Relaxed crystal structures

Ca3CuAu6Ge4 (Imm2), relaxed in r2SCAN:
{"group": "Imm2", "cell": {"a": 4.438, "b": 13.178, "c": 9.333}, "sites": [["Ca", "2a", 0, 0, 0], ["Ca", "4d", 0, 0.2974, 0.0014], ["Cu", "2a", 0, 0, 0.5102], ["Au", "2b", 0, 0.5, 0.164], ["Au", "2b", 0, 0.5, 0.8467], ["Au", "4d", 0, 0.1269, 0.271], ["Au", "4d", 0, 0.3487, 0.3801], ["Ge", "4d", 0, 0.1337, 0.7205], ["Ge", "4d", 0, 0.3266, 0.6517]]}

Hf8CuAu3 (P4/mmm), relaxed in r2SCAN:
{"group": "P4/mmm", "cell": {"a": 4.532, "c": 11.626}, "sites": [["Cu", "1a", 0, 0, 0], ["Au", "1c", 0.5, 0.5, 0], ["Au", "2e", 0, 0.5, 0.5], ["Hf", "2g", 0, 0, 0.3347], ["Hf", "2h", 0.5, 0.5, 0.336], ["Hf", "4i", 0, 0.5, 0.1573]]}

Sc2CuAu (Fm-3m), relaxed in r2SCAN:
{"group": "Fm-3m", "cell": {"a": 6.633}, "sites": [["Cu", "4a", 0, 0, 0], ["Au", "4b", 0.5, 0.5, 0.5], ["Sc", "8c", 0.25, 0.25, 0.25]]}

Ta8CuAu3 (P4/mmm), relaxed in r2SCAN:
{"group": "P4/mmm", "cell": {"a": 4.79, "c": 9.123}, "sites": [["Cu", "1a", 0, 0, 0], ["Au", "1c", 0.5, 0.5, 0], ["Au", "2e", 0, 0.5, 0.5], ["Ta", "2g", 0, 0, 0.3269], ["Ta", "2h", 0.5, 0.5, 0.3302], ["Ta", "4i", 0, 0.5, 0.1628]]}

Ta8CuAu3 (Pmmm), relaxed in r2SCAN:
{"group": "Pmmm", "cell": {"a": 3.623, "b": 4.276, "c": 13.296}, "sites": [["Cu", "1a", 0, 0, 0], ["Au", "1f", 0.5, 0.5, 0], ["Au", "1d", 0.5, 0, 0.5], ["Au", "1g", 0, 0.5, 0.5], ["Ta", "2q", 0, 0, 0.3304], ["Ta", "2t", 0.5, 0.5, 0.3303], ["Ta", "2r", 0, 0.5, 0.1619], ["Ta", "2s", 0.5, 0, 0.1606]]}

Ti5CuAu2 (P4/mmm), relaxed in r2SCAN:
{"group": "P4/mmm", "cell": {"a": 4.041, "c": 8.024}, "sites": [["Cu", "1a", 0, 0, 0], ["Ti", "1c", 0.5, 0.5, 0], ["Ti", "4i", 0, 0.5, 0.2461], ["Au", "1b", 0, 0, 0.5], ["Au", "1d", 0.5, 0.5, 0.5]]}

Y4CuAu3Si4 (P63/mmc), relaxed in r2SCAN:
{"group": "P6_3/mmc", "cell": {"a": 8.417, "c": 7.901}, "sites": [["Y", "2a", 0, 0, 0], ["Y", "6g", 0.5, 0, 0], ["Cu", "2c", "1/3", "2/3", 0.25], ["Au", "6h", 0.835, 0.67, 0.25], ["Si", "2d", "1/3", "2/3", 0.75], ["Si", "6h", 0.1735, 0.347, 0.25]]}

CaY3CuAu3Si4 (P63/mmc), relaxed in r2SCAN:
{"group": "P6_3/mmc", "cell": {"a": 8.431, "c": 7.96}, "sites": [["Ca", "2a", 0, 0, 0], ["Y", "6g", 0.5, 0, 0], ["Cu", "2c", "1/3", "2/3", 0.25], ["Au", "6h", 0.835, 0.67, 0.25], ["Si", "2d", "1/3", "2/3", 0.75], ["Si", "6h", 0.1747, 0.3494, 0.25]]}

Ca2Y2CuAu3Si4 (P-3m1), relaxed in r2SCAN:
{"group": "P-3m1", "cell": {"a": 8.374, "c": 8.26}, "sites": [["Y", "1a", 0, 0, 0], ["Y", "3e", 0.5, 0, 0], ["Ca", "1b", 0, 0, 0.5], ["Ca", "3f", 0.5, 0, 0.5], ["Cu", "2d", "1/3", "2/3", 0.2402], ["Au", "6i", 0.8352, 0.1648, 0.2452], ["Si", "2d", "1/3", "2/3", 0.7605], ["Si", "6i", 0.1737, 0.8263, 0.2383]]}

CaY3CuAu3GaSi3 (P63/mmc), relaxed in r2SCAN:
{"group": "P6_3/mmc", "cell": {"a": 8.512, "c": 7.853}, "sites": [["Ca", "2a", 0, 0, 0], ["Y", "6g", 0.5, 0, 0], ["Cu", "2c", "1/3", "2/3", 0.25], ["Au", "6h", 0.839, 0.678, 0.25], ["Ga", "2d", "1/3", "2/3", 0.75], ["Si", "6h", 0.1761, 0.3522, 0.25]]}

NaY3CuAu3Si4 (P63/mmc), relaxed in PBEsol:
{"group": "P6_3/mmc", "cell": {"a": 8.325, "c": 7.891}, "sites": [["Na", "2a", 0, 0, 0], ["Y", "6g", 0.5, 0, 0], ["Cu", "2c", "1/3", "2/3", 0.25], ["Au", "6h", 0.8373, 0.6746, 0.25], ["Si", "2d", "1/3", "2/3", 0.75], ["Si", "6h", 0.176, 0.352, 0.25]]}

CaLu3CuAu3Si4 (P63/mmc), relaxed in r2SCAN:
{"group": "P6_3/mmc", "cell": {"a": 8.389, "c": 7.692}, "sites": [["Ca", "2a", 0, 0, 0], ["Lu", "6g", 0.5, 0, 0], ["Cu", "2c", "1/3", "2/3", 0.25], ["Au", "6h", 0.8341, 0.6682, 0.25], ["Si", "2d", "1/3", "2/3", 0.75], ["Si", "6h", 0.1753, 0.3506, 0.25]]}

CaY3CuAu3Si4 (P63/mmc), relaxed in PBEsol:
{"group": "P6_3/mmc", "cell": {"a": 8.42, "c": 7.722}, "sites": [["Ca", "2a", 0, 0, 0], ["Y", "6g", 0.5, 0, 0], ["Cu", "2c", "1/3", "2/3", 0.25], ["Au", "6h", 0.835, 0.67, 0.25], ["Si", "2d", "1/3", "2/3", 0.75], ["Si", "6h", 0.1744, 0.3488, 0.25]]}

CaY3CuAu3Si4 (P-6m2), relaxed in r2SCAN:
{"group": "P-6m2", "cell": {"a": 8.345, "c": 4.083}, "sites": [["Ca", "1b", 0, 0, 0.5], ["Y", "3k", 0.4966, 0.5034, 0.5], ["Cu", "1c", "1/3", "2/3", 0], ["Au", "3j", 0.8349, 0.1651, 0], ["Si", "1e", "2/3", "1/3", 0], ["Si", "3j", 0.1746, 0.8254, 0]]}

CaY3CuAu3Si4 (Cmcm), relaxed in r2SCAN:
{"group": "Cmcm", "cell": {"a": 8.314, "b": 14.797, "c": 7.965}, "sites": [["Ca", "4a", 0, 0, 0], ["Y", "4b", 0, 0.5, 0], ["Y", "8d", 0.25, 0.25, 0], ["Cu", "4c", 0, 0.1803, 0.25], ["Au", "4c", 0, 0.8329, 0.25], ["Au", "8g", 0.2499, 0.5822, 0.25], ["Si", "4c", 0, 0.3333, 0.25], ["Si", "4c", 0, 0.6676, 0.25], ["Si", "8g", 0.243, 0.4161, 0.25]]}

CaY3CuAu3Si4 (C2/m), relaxed in r2SCAN:
{"group": "C2/m", "cell": {"a": 14.567, "b": 8.419, "c": 8.003, "beta": 89.84}, "sites": [["Ca", "2a", 0, 0, 0], ["Y", "2b", 0, 0.5, 0], ["Y", "2c", 0, 0, 0.5], ["Ca", "2d", 0, 0.5, 0.5], ["Y", "4e", 0.25, 0.25, 0], ["Y", "4f", 0.25, 0.25, 0.5], ["Cu", "4i", 0.3329, 0, 0.2528], ["Au", "4i", 0.8351, 0, 0.2473], ["Au", "8j", 0.5822, 0.2521, 0.251], ["Si", "4i", 0.1739, 0, 0.2624], ["Si", "4i", 0.6672, 0, 0.2342], ["Si", "8j", 0.4125, 0.2398, 0.2507]]}
